Relaxed structures: RbInSe

In RbInSe, a fraction x of the Rb atoms was replaced by Tl. Every composition used one cell of 12 atoms with 4 of these sites, and the atoms and the lattice relaxed.

RbInSe (P21/m), relaxed in PBEsol (our DFT code):
{"group": "P2_1/m", "cell": {"a": 4.061, "b": 5.354, "c": 9.308, "beta": 102.6}, "sites": [["In", "2e", 0.032, 0.75, 0.0641], ["Rb", "2e", 0.1737, 0.25, 0.3474], ["Se", "2e", 0.3663, 0.25, 0.7325]]}

RbInSe (P21/m), relaxed in SOGGA (VASP):
{"group": "P2_1/m", "cell": {"a": 4.034, "b": 5.341, "c": 9.279, "beta": 102.53}, "sites": [["In", "2e", 0.0313, 0.25, 0.0635], ["Rb", "2e", 0.1729, 0.75, 0.3466], ["Se", "2e", 0.3668, 0.75, 0.7326]]}

RbInSe (P21/m), relaxed in r2SCAN (our DFT code):
{"group": "P2_1/m", "cell": {"a": 4.108, "b": 5.388, "c": 9.415, "beta": 102.6}, "sites": [["In", "2e", 0.032, 0.75, 0.0641], ["Rb", "2e", 0.1743, 0.25, 0.3487], ["Se", "2e", 0.3672, 0.25, 0.7343]]}

RbInSe (P21/m), relaxed in HSE06 (our DFT code):
{"group": "P2_1/m", "cell": {"a": 4.102, "b": 5.379, "c": 9.446, "beta": 102.52}, "sites": [["In", "2e", 0.0318, 0.75, 0.0637], ["Rb", "2e", 0.1737, 0.25, 0.3478], ["Se", "2e", 0.3677, 0.25, 0.735]]}

RbInSe (P21/m), relaxed in WC (SIESTA):
{"group": "P2_1/m", "cell": {"a": 4.094, "b": 5.374, "c": 9.358, "beta": 102.62}, "sites": [["In", "2e", 0.0315, 0.75, 0.0631], ["Rb", "2e", 0.1733, 0.25, 0.3469], ["Se", "2e", 0.3656, 0.25, 0.7309]]}

Rb3TlIn4Se4 (Cm), relaxed in HSE06 (our DFT code):
{"group": "Cm", "cell": {"a": 8.159, "b": 10.673, "c": 9.495, "beta": 103.1}, "sites": [["In", "2a", 0.3577, 0, 0.939], ["In", "2a", 0.3633, 0.5, 0.9413], ["In", "4b", 0.3939, 0.2487, 0.067], ["Rb", "2a", 0.4627, 0, 0.357], ["Rb", "4b", 0.2833, 0.2497, 0.6475], ["Se", "2a", 0.0569, 0, 0.742], ["Se", "2a", 0.0597, 0.5, 0.7442], ["Se", "4b", 0.1966, 0.2532, 0.2677], ["Tl", "2a", 0.4519, 0.5, 0.3121]]}

RbTlIn2Se2 (P-1), relaxed in PBEsol (our DFT code):
{"group": "P-1", "cell": {"a": 6.634, "b": 6.708, "c": 9.323, "alpha": 104.25, "beta": 103.15, "gamma": 107.4}, "sites": [["In", "2i", 0.1096, 0.8574, 0.9378], ["In", "2i", 0.4187, 0.6678, 0.0646], ["Rb", "2i", 0.2434, 0.4753, 0.6254], ["Se", "2i", 0.2209, 0.998, 0.7064], ["Se", "2i", 0.2298, 0.5187, 0.2672], ["Tl", "2i", 0.2673, 0.9955, 0.3407]]}

RbTlIn2Se2 (P-1), relaxed in SOGGA (VASP):
{"group": "P-1", "cell": {"a": 6.602, "b": 6.681, "c": 9.275, "alpha": 104.41, "beta": 103.4, "gamma": 107.78}, "sites": [["In", "2i", 0.1092, 0.857, 0.9375], ["In", "2i", 0.4196, 0.6684, 0.0643], ["Rb", "2i", 0.2372, 0.4692, 0.6248], ["Se", "2i", 0.2175, 0.9937, 0.7042], ["Se", "2i", 0.2343, 0.5225, 0.2692], ["Tl", "2i", 0.2754, 0.0022, 0.3386]]}

RbTlIn2Se2 (P-1), relaxed in r2SCAN (our DFT code):
{"group": "P-1", "cell": {"a": 6.714, "b": 6.766, "c": 9.527, "alpha": 104.38, "beta": 103.27, "gamma": 107.14}, "sites": [["In", "2i", 0.1056, 0.8532, 0.9369], ["In", "2i", 0.4157, 0.6649, 0.0637], ["Rb", "2i", 0.2347, 0.4646, 0.6218], ["Se", "2i", 0.2264, 0.9969, 0.7147], ["Se", "2i", 0.2339, 0.5179, 0.2661], ["Tl", "2i", 0.2702, 0.9962, 0.3369]]}

RbTlIn2Se2 (P-1), relaxed in HSE06 (our DFT code):
{"group": "P-1", "cell": {"a": 6.725, "b": 6.758, "c": 9.62, "alpha": 103.66, "beta": 102.55, "gamma": 107.04}, "sites": [["In", "2i", 0.1052, 0.8522, 0.9359], ["In", "2i", 0.4129, 0.662, 0.0631], ["Rb", "2i", 0.2388, 0.4657, 0.6229], ["Se", "2i", 0.2293, 0.509, 0.2632], ["Se", "2i", 0.24, 0.0023, 0.7217], ["Tl", "2i", 0.2608, 0.9886, 0.3251]]}

RbTlIn2Se2 (P-1), relaxed in WC (SIESTA):
{"group": "P-1", "cell": {"a": 6.681, "b": 6.754, "c": 9.369, "alpha": 104.23, "beta": 103.1, "gamma": 107.44}, "sites": [["In", "2i", 0.1096, 0.8573, 0.9393], ["In", "2i", 0.4175, 0.6665, 0.0638], ["Rb", "2i", 0.2418, 0.4746, 0.6267], ["Se", "2i", 0.2223, 0.9965, 0.7049], ["Se", "2i", 0.2324, 0.5173, 0.27], ["Tl", "2i", 0.2673, 0.9971, 0.3414]]}

RbTl3In4Se4 (Cm), relaxed in HSE06 (our DFT code):
{"group": "Cm", "cell": {"a": 8.035, "b": 10.707, "c": 9.201, "beta": 101.41}, "sites": [["In", "2a", 0.3541, 0, 0.9295], ["In", "2a", 0.3737, 0.5, 0.9371], ["In", "4b", 0.3921, 0.2484, 0.0602], ["Rb", "2a", 0.4433, 0, 0.3658], ["Se", "2a", 0.0619, 0, 0.7207], ["Se", "2a", 0.0724, 0.5, 0.7389], ["Se", "4b", 0.1878, 0.2593, 0.2618], ["Tl", "2a", 0.4445, 0.5, 0.3298], ["Tl", "4b", 0.2952, 0.2564, 0.667]]}

TlInSe (P21/m), relaxed in PBEsol (our DFT code):
{"group": "P2_1/m", "cell": {"a": 3.916, "b": 5.307, "c": 8.816, "beta": 102.65}, "sites": [["In", "2e", 0.0318, 0.25, 0.064], ["Se", "2e", 0.3613, 0.75, 0.7196], ["Tl", "2e", 0.1739, 0.75, 0.345]]}

TlInSe (P21/m), relaxed in SOGGA (VASP):
{"group": "P2_1/m", "cell": {"a": 3.87, "b": 5.294, "c": 8.728, "beta": 101.76}, "sites": [["In", "2e", 0.0308, 0.25, 0.0638], ["Se", "2e", 0.3681, 0.75, 0.7172], ["Tl", "2e", 0.1683, 0.75, 0.3437]]}

TlInSe (P21/m), relaxed in r2SCAN (our DFT code):
{"group": "P2_1/m", "cell": {"a": 3.991, "b": 5.341, "c": 8.979, "beta": 102.33}, "sites": [["In", "2e", 0.0305, 0.25, 0.0633], ["Se", "2e", 0.3683, 0.75, 0.7254], ["Tl", "2e", 0.1667, 0.75, 0.3481]]}

TlInSe (P21/m), relaxed in HSE06 (our DFT code):
{"group": "P2_1/m", "cell": {"a": 4.008, "b": 5.358, "c": 9.018, "beta": 102.51}, "sites": [["In", "2e", 0.0314, 0.75, 0.0642], ["Se", "2e", 0.3671, 0.25, 0.7276], ["Tl", "2e", 0.1709, 0.25, 0.344]]}
